Relaxed surfaces of Y7ZnS5 (Cmcm)

Miller indices refer to the conventional cell with roughly a = 3.9 Å, b = 12.9 Å, c = 23.5 Å. A slab's termination, or an adsorbate's site, needn't be the most stable one. Unless it was free, the lattice is the bulk crystal's, which may come from another functional.

A (130) slab (40 S, 56 Y and 8 Zn atoms), relaxed in r2SCAN:
104
Lattice="8.7146 0 0 0 23.4228 0 0 0 27.4984" pbc="T T F"
Zn 7.477 5.856 7.814
Y 1.765 5.856 7.992
S 2.523 3.257 8.21
S 2.523 8.454 8.21
Y 5.135 4.101 8.318
Y 5.135 7.611 8.318
S 6.074 1.598 8.763
Y 8.657 2.608 8.835
Y 8.657 9.103 8.835
S 6.074 10.114 8.763
Y 3.438 0.951 9.329
Y 3.438 10.761 9.329
S 0.819 11.717 9.327
S 0.819 23.417 9.327
Y 6.92 12.483 9.83
S 4.292 13.364 9.754
S 4.292 21.77 9.754
Y 6.92 22.651 9.83
Y 1.692 14.175 10.307
S 7.798 15.043 10.269
S 7.798 20.091 10.269
Y 1.692 20.959 10.307
Y 8.001 5.856 10.597
Zn 5.004 5.856 10.653
Y 5.172 15.753 10.773
Y 5.172 19.382 10.773
Y 2.565 4.108 10.996
Y 2.565 7.604 10.996
Zn 2.806 17.567 11.018
Y 8.532 17.567 11.151
S 8.657 3.304 11.376
S 8.657 8.407 11.376
Y 5.994 2.635 11.487
Y 5.994 9.077 11.487
S 3.426 1.67 11.874
S 3.426 10.041 11.874
Y 0.809 0.846 12.057
Y 0.809 10.866 12.057
S 6.895 0.04 12.341
S 6.895 11.672 12.341
Y 4.278 12.57 12.529
Y 4.278 22.564 12.529
S 1.65 13.346 12.821
S 1.65 21.788 12.821
Y 7.775 14.306 13.043
Y 7.775 20.828 13.043
S 5.152 15 13.352
S 5.152 20.134 13.352
Zn 2.317 5.856 13.456
Y 2.544 15.827 13.531
Y 2.544 19.308 13.531
Y 5.249 5.856 13.594
Y 5.912 17.567 13.904
Y 8.617 4.115 13.968
Y 8.617 7.596 13.968
Zn 0.129 17.567 14.042
S 6.008 3.289 14.147
S 6.008 8.422 14.147
Y 3.386 2.594 14.455
Y 3.386 9.117 14.455
S 0.796 1.635 14.678
S 0.796 10.076 14.678
Y 6.882 0.859 14.97
Y 6.882 10.853 14.97
S 4.265 11.751 15.158
S 4.265 23.383 15.158
Y 1.637 12.557 15.442
Y 1.637 22.577 15.442
S 7.735 13.382 15.625
S 7.735 21.753 15.625
Y 5.166 14.346 16.011
Y 5.166 20.788 16.011
S 2.503 15.016 16.123
S 2.503 20.118 16.123
Y 2.629 5.856 16.348
Zn 8.354 5.856 16.48
Y 8.595 15.819 16.503
Y 8.595 19.315 16.503
Y 5.989 4.041 16.726
Y 5.989 7.67 16.726
Zn 6.157 17.567 16.845
Y 3.16 17.567 16.901
Y 0.754 2.464 17.192
S 3.363 3.331 17.229
S 3.363 8.38 17.229
Y 0.754 9.248 17.192
Y 4.24 0.772 17.669
S 6.869 1.653 17.745
S 6.869 10.059 17.745
Y 4.24 10.939 17.669
S 1.627 0.006 18.171
S 1.627 11.705 18.171
Y 7.723 12.662 18.17
Y 7.723 22.472 18.17
S 5.087 13.309 18.735
Y 2.504 14.319 18.664
Y 2.504 20.815 18.664
S 5.087 21.825 18.735
Y 6.026 15.812 19.18
Y 6.026 19.322 19.18
S 8.638 14.969 19.288
S 8.638 20.165 19.288
Y 0.681 17.567 19.506
Zn 3.684 17.567 19.684

A (130) slab with S10Y14 beyond the crystal's formula (40 S, 56 Y and 6 Zn atoms), relaxed in r2SCAN:
102
Lattice="8.7146 0 0 0 23.4228 0 0 0 27.3806" pbc="T T F"
Y 4.416 5.856 7.921
S 5.163 3.242 8.141
S 5.163 8.469 8.141
Y 7.759 4.106 8.297
Y 7.759 7.606 8.297
S 0.012 1.581 8.672
S 0.012 10.131 8.672
Y 2.611 2.512 8.781
Y 2.611 9.199 8.781
Y 6.093 0.95 9.265
Y 6.093 10.761 9.265
S 3.473 11.752 9.299
S 3.473 23.382 9.299
S 6.93 13.375 9.702
S 6.93 21.759 9.702
Y 0.839 12.498 9.775
Y 0.839 22.636 9.775
S 1.72 15.049 10.218
S 1.72 20.085 10.218
Y 4.342 14.213 10.269
Y 4.342 20.921 10.269
Y 1.907 5.856 10.404
Zn 7.655 5.856 10.592
Y 7.81 15.757 10.741
Y 7.81 19.377 10.741
Y 5.182 4.104 10.917
Y 5.182 7.607 10.917
Zn 5.437 17.567 10.998
Y 2.445 17.567 11.109
S 2.566 3.3 11.289
S 2.566 8.411 11.289
Y 8.608 2.67 11.39
Y 8.608 9.042 11.39
S 6.056 1.664 11.811
S 6.056 10.048 11.811
Y 3.444 0.844 12.013
Y 3.444 10.868 12.013
S 0.811 0.041 12.273
S 0.811 11.67 12.273
Y 6.913 12.576 12.483
Y 6.913 22.558 12.483
S 4.286 13.355 12.766
S 4.286 21.78 12.766
Y 1.702 14.32 12.998
Y 1.702 20.815 12.998
S 7.794 14.999 13.319
S 7.794 20.135 13.319
Zn 4.939 5.856 13.382
Y 7.867 5.856 13.527
Y 5.186 15.826 13.508
Y 5.186 19.308 13.508
Y 2.526 4.115 13.873
Y 2.526 7.596 13.873
Y 8.56 17.567 13.853
Zn 2.773 17.567 13.998
S 8.632 3.288 14.061
S 8.632 8.424 14.061
Y 6.011 2.608 14.382
Y 6.011 9.103 14.382
S 3.426 1.643 14.615
S 3.426 10.068 14.615
Y 0.8 0.865 14.898
Y 0.8 10.846 14.898
S 6.901 11.753 15.107
S 6.901 23.381 15.107
Y 4.268 12.555 15.368
Y 4.268 22.579 15.368
S 1.657 13.375 15.569
S 1.657 21.759 15.569
Y 7.819 14.381 15.99
Y 7.819 20.753 15.99
S 5.146 15.012 16.091
S 5.146 20.123 16.091
Y 5.267 5.856 16.272
Zn 2.276 5.856 16.383
Y 2.53 15.816 16.464
Y 2.53 19.319 16.464
Y 8.616 4.046 16.64
Y 8.616 7.666 16.64
Zn 0.057 17.567 16.789
Y 5.805 17.567 16.977
Y 3.37 2.502 17.112
Y 3.37 9.21 17.112
S 5.992 3.337 17.163
S 5.992 8.374 17.163
Y 6.873 0.787 17.606
Y 6.873 10.925 17.606
S 0.782 1.664 17.678
S 0.782 10.048 17.678
S 4.239 0.041 18.082
S 4.239 11.671 18.082
Y 1.619 12.662 18.115
Y 1.619 22.472 18.115
Y 5.102 14.224 18.599
Y 5.102 20.91 18.599
S 7.7 13.292 18.709
S 7.7 21.842 18.709
Y 8.668 15.817 19.083
Y 8.668 19.317 19.083
S 2.549 14.954 19.239
S 2.549 20.18 19.239
Y 3.296 17.567 19.46

A (130) slab with S3Y7Zn beyond the crystal's formula (38 S, 56 Y and 8 Zn atoms), relaxed in r2SCAN:
102
Lattice="8.7146 0 0 0 23.4228 0 0 0 27.4984" pbc="T T F"
Zn 7.496 5.832 7.82
Y 1.795 5.844 8.014
S 2.539 8.439 8.215
S 2.549 3.252 8.253
Y 5.149 7.575 8.329
Y 5.192 4.034 8.361
Y 8.671 2.637 8.846
Y 8.668 9.082 8.843
S 6.08 10.089 8.776
S 0.786 0.019 9.323
Y 3.372 0.92 9.35
Y 3.443 10.747 9.335
S 0.824 11.706 9.33
S 4.294 21.798 9.726
Y 6.927 12.474 9.828
S 4.297 13.353 9.751
Y 6.902 22.681 9.826
Y 1.696 14.173 10.3
S 7.802 15.04 10.257
S 7.78 20.13 10.259
Y 1.681 20.988 10.28
Y 8.011 5.848 10.606
Zn 5.007 5.852 10.668
Y 5.157 19.398 10.738
Y 5.176 15.752 10.756
Y 2.573 4.105 11.022
Y 2.567 7.602 11.01
Zn 2.803 17.556 10.99
Y 8.527 17.585 11.122
S 8.669 3.318 11.406
S 8.658 8.403 11.386
Y 6.006 2.617 11.52
Y 5.995 9.061 11.502
S 3.417 1.676 11.896
S 3.432 10.038 11.882
Y 0.807 0.854 12.054
Y 0.813 10.861 12.063
S 6.898 11.671 12.338
S 6.901 0.031 12.362
Y 4.28 12.569 12.53
Y 4.286 22.578 12.514
S 1.649 13.347 12.814
S 1.647 21.791 12.809
Y 7.777 14.318 13.038
Y 7.76 20.852 13.02
S 5.151 15.003 13.335
S 5.144 20.135 13.334
Zn 2.321 5.867 13.481
Y 2.545 15.829 13.52
Y 2.533 19.309 13.497
Y 5.252 5.853 13.615
Y 5.908 17.57 13.884
Y 8.628 4.114 14.002
Y 8.616 7.594 13.979
Zn 0.125 17.556 14.018
S 6.017 3.288 14.165
S 6.009 8.419 14.163
Y 3.401 2.571 14.479
Y 3.384 9.105 14.461
S 0.799 1.632 14.689
S 0.797 10.075 14.685
Y 6.874 0.845 14.985
Y 6.881 10.854 14.968
S 4.259 23.392 15.137
S 4.263 11.752 15.16
Y 1.633 12.562 15.435
Y 1.639 22.569 15.444
S 7.729 13.385 15.617
S 7.744 21.747 15.602
Y 5.166 14.361 15.996
Y 5.155 20.806 15.978
S 2.503 15.019 16.112
S 2.492 20.105 16.092
Y 2.633 5.838 16.376
Zn 8.358 5.866 16.508
Y 8.594 15.821 16.488
Y 8.587 19.318 16.476
Y 5.984 7.671 16.742
Y 6.004 4.025 16.76
Zn 6.154 17.57 16.831
Y 3.15 17.575 16.892
Y 0.765 2.435 17.219
S 3.38 3.293 17.239
S 3.359 8.382 17.242
Y 0.75 9.25 17.198
Y 4.258 0.742 17.672
S 6.864 10.07 17.747
Y 4.234 10.949 17.671
S 6.866 1.625 17.773
Y 7.789 22.503 18.149
S 1.622 11.717 18.168
Y 7.717 12.676 18.163
S 1.66 23.404 18.176
S 5.08 13.333 18.723
Y 2.492 14.341 18.656
Y 2.49 20.786 18.653
Y 5.969 19.388 19.137
Y 6.012 15.848 19.17
S 8.612 20.171 19.245
S 8.622 14.984 19.283
Y 0.651 17.578 19.484
Zn 3.665 17.591 19.679

A (130) slab with S8Y14 beyond the crystal's formula (38 S, 56 Y and 6 Zn atoms), relaxed in r2SCAN:
100
Lattice="8.7146 0 0 0 23.4228 0 0 0 27.3806" pbc="T T F"
Y 4.445 5.847 7.94
S 5.174 8.46 8.145
S 5.185 3.233 8.162
Y 7.797 4.065 8.337
Y 7.771 7.586 8.299
S 0.014 10.117 8.684
Y 2.62 2.544 8.782
Y 2.617 9.185 8.783
Y 6.045 0.923 9.281
Y 6.096 10.755 9.267
S 3.474 11.746 9.299
S 3.458 23.404 9.291
S 6.933 13.372 9.702
S 6.939 21.779 9.685
Y 0.842 12.493 9.775
Y 0.831 22.657 9.78
S 1.722 15.049 10.215
S 1.709 20.115 10.218
Y 4.333 20.947 10.242
Y 4.343 14.215 10.266
Y 1.906 5.847 10.404
Zn 7.645 5.861 10.593
Y 7.813 15.76 10.733
Y 7.802 19.389 10.72
Y 5.182 4.098 10.929
Y 5.181 7.606 10.926
Zn 5.43 17.558 10.982
Y 2.44 17.583 11.098
S 2.571 3.316 11.311
S 2.566 8.407 11.293
Y 8.622 2.633 11.393
Y 8.609 9.028 11.399
S 6.042 1.666 11.829
S 6.06 10.045 11.813
Y 3.432 0.858 12.001
Y 3.446 10.865 12.017
S 0.822 0.025 12.302
S 0.812 11.67 12.273
Y 6.911 12.575 12.484
Y 6.928 22.575 12.47
S 4.285 13.356 12.761
S 4.286 21.788 12.755
Y 1.703 14.327 13
Y 1.689 20.835 12.982
S 7.793 15.001 13.309
S 7.785 20.141 13.32
Zn 4.945 5.862 13.395
Y 7.873 5.852 13.532
Y 5.186 15.829 13.503
Y 5.171 19.308 13.485
Y 8.554 17.571 13.849
Y 2.541 4.115 13.896
Y 2.526 7.594 13.878
Zn 2.767 17.561 13.986
S 8.642 3.282 14.06
S 8.633 8.421 14.072
Y 6.023 2.588 14.398
Y 6.009 9.096 14.381
S 3.426 1.635 14.626
S 3.427 10.067 14.619
Y 0.784 0.847 14.911
Y 0.801 10.848 14.897
S 6.9 11.753 15.108
S 6.89 23.398 15.079
Y 4.266 12.557 15.363
Y 4.28 22.564 15.38
S 1.652 13.378 15.568
S 1.67 21.756 15.552
Y 7.817 14.395 15.981
Y 7.804 20.79 15.987
S 5.146 15.015 16.088
S 5.141 20.107 16.069
Y 5.272 5.84 16.283
Zn 2.282 5.865 16.399
Y 2.531 15.817 16.455
Y 2.531 19.324 16.451
Y 8.613 7.662 16.648
Y 8.625 4.034 16.66
Zn 0.068 17.562 16.787
Y 5.806 17.576 16.977
Y 3.379 2.476 17.138
Y 3.369 9.208 17.115
S 6.003 3.308 17.163
S 5.99 8.374 17.165
Y 6.881 0.766 17.6
Y 6.87 10.93 17.606
S 0.773 1.644 17.696
S 0.779 10.051 17.679
S 4.254 0.018 18.089
S 4.238 11.677 18.081
Y 1.616 12.667 18.114
Y 1.667 22.5 18.099
Y 5.095 14.237 18.598
Y 5.092 20.879 18.599
S 7.698 13.306 18.697
Y 8.63 19.357 19.043
Y 8.656 15.837 19.082
S 2.538 14.963 19.235
S 2.527 20.19 19.218
Y 3.267 17.575 19.44

A (130) slab with S10Y12 beyond the crystal's formula (40 S, 54 Y and 6 Zn atoms), relaxed in r2SCAN:
100
Lattice="8.7146 0 0 0 23.4228 0 0 0 26.6132" pbc="T T F"
S 7.771 3.169 7.768
S 7.771 8.542 7.768
Y 1.61 4.021 7.929
Y 1.61 7.69 7.929
S 2.632 1.53 8.271
S 2.632 10.181 8.271
Y 5.239 2.448 8.353
Y 5.239 9.263 8.353
Y 0.014 0.883 8.886
Y 0.014 10.829 8.886
S 6.086 11.787 8.919
S 6.086 23.347 8.919
S 0.841 13.43 9.325
S 0.841 21.704 9.325
Y 3.455 12.531 9.397
Y 3.455 22.604 9.397
Y 6.967 14.236 9.911
S 4.349 15.075 9.882
S 4.349 20.06 9.882
Y 6.967 20.899 9.911
Zn 1.503 5.856 10.145
Y 4.395 5.856 10.141
Y 1.731 15.776 10.393
Y 1.731 19.359 10.393
Y 7.834 4.056 10.463
Y 7.834 7.655 10.463
Zn 8.076 17.567 10.66
S 5.205 3.306 10.838
S 5.205 8.406 10.838
Y 5.103 17.567 10.818
Y 2.535 2.627 10.987
Y 2.535 9.085 10.987
S 8.685 1.657 11.407
S 8.685 10.054 11.407
Y 6.081 0.853 11.612
Y 6.081 10.859 11.612
S 3.45 0.015 11.894
S 3.45 11.696 11.894
Y 0.819 12.568 12.095
Y 0.819 22.566 12.095
S 6.907 13.357 12.399
S 6.907 21.777 12.399
Y 4.333 14.343 12.661
Y 4.333 20.791 12.661
Zn 7.626 5.856 12.885
Y 1.863 5.856 13.045
S 1.693 14.986 12.959
S 1.693 20.148 12.959
Y 7.796 15.832 13.178
Y 7.796 19.302 13.178
Y 5.183 4.121 13.435
Y 5.183 7.59 13.435
Y 2.4 17.567 13.568
S 2.571 3.275 13.654
S 2.571 8.437 13.654
Zn 5.352 17.567 13.728
Y 8.646 2.632 13.952
Y 8.646 9.08 13.952
S 6.071 1.645 14.215
S 6.071 10.066 14.215
Y 3.445 0.857 14.518
Y 3.445 10.854 14.518
S 0.813 11.727 14.719
S 0.813 23.407 14.719
Y 6.898 12.564 15.001
Y 6.898 22.57 15.001
S 4.293 13.368 15.206
S 4.293 21.766 15.206
Y 1.729 14.338 15.627
Y 1.729 20.796 15.627
Y 7.875 5.856 15.795
S 7.774 15.017 15.775
S 7.774 20.117 15.775
Zn 4.903 5.856 15.953
Y 2.533 4.064 16.22
Y 2.533 7.647 16.22
Y 5.144 15.768 16.151
Y 5.144 19.366 16.151
Zn 2.761 17.567 16.468
Y 8.584 17.567 16.472
Y 6.011 2.524 16.703
S 8.629 3.363 16.732
S 8.629 8.348 16.732
Y 6.011 9.187 16.703
Y 0.809 0.819 17.216
Y 0.809 10.892 17.216
S 3.423 1.719 17.288
S 3.423 9.992 17.288
S 6.893 0.075 17.694
S 6.893 11.636 17.694
Y 4.25 12.594 17.727
Y 4.25 22.54 17.727
S 1.632 13.241 18.342
Y 7.739 14.16 18.26
Y 7.739 20.974 18.26
S 1.632 21.893 18.342
Y 2.654 15.733 18.684
Y 2.654 19.401 18.684
S 5.208 14.881 18.845
S 5.208 20.253 18.845

A (130) slab with Y2 beyond the crystal's formula (40 S, 58 Y and 8 Zn atoms), relaxed in r2SCAN:
106
Lattice="8.7146 0 0 0 23.4228 0 0 0 27.4984" pbc="T T F"
Zn 7.481 5.856 7.77
Y 1.769 5.856 7.982
S 2.526 3.259 8.212
S 2.526 8.453 8.212
Y 5.133 4.107 8.315
Y 5.133 7.604 8.315
Y 2.718 17.567 8.604
S 6.069 1.604 8.75
S 6.069 10.107 8.75
Y 8.655 2.598 8.799
Y 8.655 9.114 8.799
Y 3.442 0.951 9.335
Y 3.442 10.761 9.335
S 0.824 11.721 9.314
S 0.824 23.413 9.314
Y 6.918 12.473 9.819
S 4.303 13.333 9.82
S 4.303 21.801 9.82
Y 6.918 22.661 9.819
Y 1.681 14.239 10.226
Y 1.681 20.895 10.226
S 7.759 15.012 10.291
S 7.759 20.122 10.291
Y 7.981 5.856 10.554
Zn 5.005 5.856 10.654
Y 5.14 15.796 10.712
Y 5.14 19.339 10.712
Y 2.559 4.119 11.007
Y 2.559 7.592 11.007
Y 8.507 17.567 11.017
S 8.652 3.293 11.32
S 8.652 8.418 11.32
Zn 2.799 17.567 11.309
Y 5.991 2.633 11.49
Y 5.991 9.079 11.49
S 3.423 1.679 11.873
S 3.423 10.033 11.873
Y 0.813 0.855 12.061
Y 0.813 10.856 12.061
S 6.903 0.021 12.329
S 6.903 11.691 12.329
Y 4.285 12.54 12.551
Y 4.285 22.594 12.551
S 1.658 13.366 12.776
S 1.658 21.768 12.776
Y 7.779 14.333 13.055
Y 7.779 20.801 13.055
S 5.137 14.996 13.319
S 5.137 20.138 13.319
Zn 2.334 5.856 13.543
Y 5.283 5.856 13.582
Y 2.526 15.798 13.624
Y 2.526 19.336 13.624
Y 8.634 4.087 13.875
Y 8.634 7.625 13.875
Y 5.877 17.567 13.916
Zn 0.112 17.567 13.955
S 6.024 3.284 14.179
S 6.024 8.427 14.179
Y 3.382 2.622 14.443
Y 3.382 9.09 14.443
S 0.788 1.654 14.722
S 0.788 10.057 14.722
Y 6.876 0.829 14.948
Y 6.876 10.882 14.948
S 4.258 11.732 15.169
S 4.258 23.402 15.169
Y 1.633 12.567 15.437
Y 1.633 22.568 15.437
S 7.738 13.39 15.625
S 7.738 21.744 15.625
Y 5.169 14.344 16.008
Y 5.169 20.79 16.008
Zn 8.361 5.856 16.19
S 2.509 15.005 16.179
S 2.509 20.129 16.179
Y 2.653 5.856 16.482
Y 8.602 15.831 16.491
Y 8.602 19.303 16.491
Y 6.021 4.084 16.787
Y 6.021 7.627 16.787
Zn 6.156 17.567 16.844
Y 3.179 17.567 16.945
S 3.402 3.301 17.208
S 3.402 8.411 17.208
Y 0.765 2.528 17.272
Y 0.765 9.183 17.272
Y 4.243 0.761 17.68
S 6.858 1.622 17.678
S 6.858 10.09 17.678
Y 4.243 10.95 17.68
S 1.622 0.01 18.185
S 1.622 11.702 18.185
Y 7.718 12.662 18.164
Y 7.718 22.472 18.164
S 5.091 13.316 18.749
Y 2.505 14.309 18.699
Y 2.505 20.825 18.699
S 5.091 21.819 18.749
Y 8.442 5.856 18.895
Y 6.027 15.819 19.183
Y 6.027 19.316 19.183
S 8.635 14.97 19.286
S 8.635 20.164 19.286
Y 0.677 17.567 19.517
Zn 3.679 17.567 19.728

A (130) slab with S10Y12 beyond the crystal's formula (40 S, 54 Y and 6 Zn atoms), relaxed in r2SCAN:
100
Lattice="8.7146 0 0 0 23.4228 0 0 0 27.3806" pbc="T T F"
Y 4.305 5.908 8.028
S 5.212 3.34 8.135
S 5.006 8.485 8.169
Y 7.86 4.248 8.462
S 0.014 1.685 8.711
Y 2.625 2.615 8.824
Y 2.469 9.209 8.81
S 8.639 10.114 8.804
Y 6.02 10.793 9.221
S 3.479 0.023 9.286
Y 6.106 1.035 9.271
S 3.41 11.74 9.293
S 6.9 13.367 9.685
S 6.928 21.819 9.672
Y 0.809 12.51 9.801
Y 0.843 22.694 9.762
S 1.703 15.063 10.238
S 1.71 20.119 10.177
Y 4.329 20.968 10.231
Y 4.307 14.203 10.256
Y 1.92 5.801 10.593
Zn 7.603 5.961 10.727
Y 7.792 15.752 10.704
Y 7.794 19.401 10.68
Y 5.207 4.117 10.935
Y 5.122 7.584 10.897
Zn 5.434 17.556 10.943
Y 2.441 17.592 11.089
S 2.522 8.399 11.299
Y 8.627 2.681 11.442
S 2.599 3.295 11.371
Y 8.611 9.068 11.454
S 6.047 10.014 11.743
S 6.067 1.68 11.842
Y 3.452 0.849 12.025
Y 3.436 10.852 12.004
S 0.813 0.055 12.278
S 0.802 11.681 12.3
Y 6.882 12.546 12.441
Y 6.91 22.57 12.467
S 4.279 21.787 12.743
S 4.272 13.351 12.758
Y 1.696 14.308 13.026
Y 1.685 20.836 12.954
S 7.776 14.982 13.279
S 7.779 20.135 13.261
Zn 4.977 5.879 13.388
Y 5.164 19.305 13.428
Y 5.169 15.827 13.483
Y 7.913 5.856 13.585
Y 8.514 17.567 13.796
Y 2.543 7.596 13.897
Y 2.548 4.118 13.952
Zn 2.735 17.544 13.992
S 8.648 3.287 14.12
S 8.651 8.441 14.102
Y 6.027 2.587 14.426
Y 6.016 9.115 14.355
S 3.433 1.636 14.638
S 3.44 10.072 14.623
Y 0.803 0.853 14.914
Y 0.831 10.877 14.939
S 6.911 11.742 15.08
S 6.9 23.368 15.102
Y 4.277 12.571 15.376
Y 4.26 22.574 15.356
S 1.645 21.743 15.538
S 1.665 13.409 15.637
Y 7.816 14.355 15.927
Y 7.799 20.742 15.939
S 5.113 20.128 16.01
S 5.19 15.024 16.081
Y 5.271 5.831 16.292
Zn 2.278 5.867 16.438
Y 2.505 19.306 16.445
Y 2.59 15.838 16.484
Y 8.633 4.022 16.701
Y 8.634 7.671 16.677
Zn 0.109 17.462 16.653
Y 5.792 17.621 16.788
Y 3.383 2.454 17.15
S 6.009 8.359 17.143
Y 3.405 9.22 17.124
S 6.002 3.304 17.204
Y 6.869 0.729 17.619
Y 6.903 10.912 17.58
S 0.784 1.604 17.708
S 0.812 10.056 17.695
S 4.302 11.683 18.088
Y 1.606 22.388 18.109
S 4.233 23.4 18.095
Y 1.693 12.63 18.159
S 7.788 13.309 18.577
Y 5.243 14.214 18.57
Y 5.087 20.808 18.556
S 7.698 21.737 18.67
Y 8.566 19.174 18.919
S 2.706 14.938 19.211
S 2.5 20.083 19.245
Y 3.407 17.515 19.352

A (130) slab with S20Y28 beyond the crystal's formula (40 S, 56 Y and 4 Zn atoms), relaxed in r2SCAN:
100
Lattice="8.7146 0 0 0 23.4228 0 0 0 27.3806" pbc="T T F"
Y 4.411 5.856 7.942
S 5.163 3.248 8.159
S 5.163 8.463 8.159
Y 7.754 4.107 8.303
Y 7.754 7.604 8.303
S 0.013 1.596 8.689
S 0.013 10.115 8.689
Y 2.6 2.561 8.81
Y 2.6 9.15 8.81
S 3.452 0.021 9.313
Y 6.094 0.959 9.275
Y 6.094 10.752 9.275
S 3.452 11.69 9.313
S 6.926 13.381 9.662
S 6.926 21.753 9.662
Y 0.823 12.494 9.786
Y 0.823 22.641 9.786
Y 4.323 14.081 10.233
S 1.75 15.038 10.189
S 1.75 20.096 10.189
Y 4.323 21.053 10.233
Y 1.92 5.856 10.416
Zn 7.679 5.856 10.588
Y 7.88 15.748 10.732
Y 7.88 19.387 10.732
Y 5.191 4.107 10.941
Y 5.191 7.604 10.941
Y 2.51 17.567 11.121
S 2.562 3.321 11.34
S 2.562 8.391 11.34
Y 8.605 2.694 11.416
Y 8.605 9.017 11.416
S 6.064 1.654 11.832
S 6.064 10.057 11.832
Y 3.441 0.866 12.023
Y 3.441 10.845 12.023
S 0.817 0.055 12.293
S 0.817 11.656 12.293
Y 6.939 12.621 12.455
Y 6.939 22.513 12.455
S 4.286 13.328 12.755
S 4.286 21.806 12.755
Y 1.707 14.339 12.965
Y 1.707 20.795 12.965
S 7.813 15.03 13.312
S 7.813 20.104 13.312
Zn 4.85 5.856 13.406
Y 5.19 15.817 13.439
Y 5.19 19.317 13.439
Y 7.785 5.856 13.517
Y 2.522 4.106 13.942
Y 2.522 7.606 13.942
Y 8.642 17.567 13.863
Zn 2.862 17.567 13.975
S 8.613 3.319 14.069
S 8.613 8.392 14.069
Y 6.006 2.628 14.415
Y 6.006 9.083 14.415
S 3.427 1.616 14.626
S 3.427 10.095 14.626
Y 0.773 0.91 14.925
Y 0.773 10.802 14.925
S 6.895 11.767 15.087
S 6.895 23.367 15.087
Y 4.271 12.578 15.357
Y 4.271 22.556 15.357
S 1.649 13.365 15.549
S 1.649 21.769 15.549
Y 7.821 14.406 15.964
S 5.151 15.032 16.04
S 5.151 20.102 16.04
Y 7.821 20.729 15.964
Y 5.202 5.856 16.259
Y 2.521 15.819 16.44
Y 2.521 19.315 16.44
Y 8.547 4.036 16.649
Y 8.547 7.675 16.649
Zn 0.033 17.567 16.793
Y 5.793 17.567 16.965
Y 3.389 2.369 17.148
Y 3.389 9.342 17.148
S 5.962 3.327 17.191
S 5.962 8.385 17.191
Y 6.89 0.782 17.595
Y 6.89 10.929 17.595
S 0.786 1.669 17.718
S 0.786 10.042 17.718
S 4.26 11.732 18.068
Y 1.619 12.67 18.106
Y 1.619 22.464 18.106
S 4.26 23.402 18.068
Y 5.112 14.273 18.571
Y 5.112 20.861 18.571
S 7.7 13.308 18.691
S 7.7 21.826 18.691
Y 8.673 15.819 19.077
Y 8.673 19.315 19.077
S 2.549 14.96 19.222
S 2.549 20.174 19.222
Y 3.301 17.567 19.439

A (130) slab with S5Y5Zn beyond the crystal's formula (40 S, 54 Y and 8 Zn atoms), relaxed in r2SCAN:
102
Lattice="8.7146 0 0 0 23.4228 0 0 0 27.4984" pbc="T T F"
Zn 7.474 5.856 7.911
S 2.539 3.207 8.219
S 2.539 8.505 8.219
Y 5.106 4.066 8.382
Y 5.106 7.645 8.382
S 6.09 1.591 8.78
Y 8.673 2.637 8.772
Y 8.673 9.075 8.772
S 6.09 10.121 8.78
S 0.808 0.005 9.339
Y 3.446 0.917 9.337
Y 3.446 10.795 9.337
S 0.808 11.707 9.339
Y 6.923 12.507 9.832
S 4.294 13.387 9.752
S 4.294 21.748 9.752
Y 6.923 22.627 9.832
Y 1.69 14.178 10.324
S 7.805 15.057 10.29
S 7.805 20.077 10.29
Y 1.69 20.956 10.324
Zn 4.899 5.856 10.631
Y 7.802 5.856 10.72
Y 5.179 15.758 10.776
Y 5.179 19.376 10.776
Y 2.558 4.078 10.92
Y 2.558 7.633 10.92
Zn 2.824 17.567 11.059
Y 8.551 17.567 11.206
S 8.649 3.309 11.321
S 8.649 8.402 11.321
Y 5.991 2.6 11.51
Y 5.991 9.111 11.51
S 3.413 1.682 11.863
S 3.413 10.029 11.863
Y 0.812 0.853 12.058
Y 0.812 10.859 12.058
S 6.902 0.017 12.338
S 6.902 11.694 12.338
Y 4.268 12.55 12.529
Y 4.268 22.584 12.529
S 1.646 13.348 12.829
S 1.646 21.786 12.829
Y 7.779 14.32 13.066
Y 7.779 20.814 13.066
S 5.141 14.985 13.342
S 5.141 20.149 13.342
Zn 2.358 5.856 13.373
Y 5.305 5.856 13.574
Y 2.531 15.829 13.565
Y 2.531 19.305 13.565
Y 8.629 4.118 13.934
Y 8.629 7.594 13.934
Y 5.855 17.567 13.924
Zn 0.088 17.567 14.125
S 6.02 3.273 14.156
S 6.02 8.438 14.156
Y 3.381 2.609 14.432
Y 3.381 9.102 14.432
S 0.8 1.636 14.67
S 0.8 10.075 14.67
Y 6.893 0.839 14.969
Y 6.893 10.873 14.969
S 4.258 11.728 15.161
S 4.258 23.406 15.161
Y 1.634 12.564 15.44
Y 1.634 22.57 15.44
S 7.748 13.394 15.635
S 7.748 21.74 15.635
Y 5.169 14.311 15.988
Y 5.169 20.823 15.988
S 2.511 15.021 16.178
S 2.511 20.114 16.178
Y 2.61 5.856 16.292
Zn 8.337 5.856 16.439
Y 8.603 15.79 16.579
Y 8.603 19.345 16.579
Y 5.982 4.046 16.722
Y 5.982 7.665 16.722
Y 3.359 17.567 16.779
Zn 6.261 17.567 16.867
Y 0.756 2.467 17.174
S 3.356 3.345 17.209
S 3.356 8.366 17.209
Y 0.756 9.245 17.174
Y 4.237 0.796 17.666
S 6.866 1.675 17.747
S 6.866 10.036 17.747
Y 4.237 10.915 17.666
S 1.638 11.716 18.159
Y 7.714 12.628 18.161
Y 7.714 22.506 18.161
S 1.638 23.418 18.159
S 5.07 13.302 18.718
Y 2.488 14.348 18.726
Y 2.488 20.786 18.726
S 5.07 21.832 18.718
Y 6.055 15.778 19.116
Y 6.055 19.356 19.116
S 8.622 14.918 19.279
S 8.622 20.216 19.279
Zn 3.687 17.567 19.588
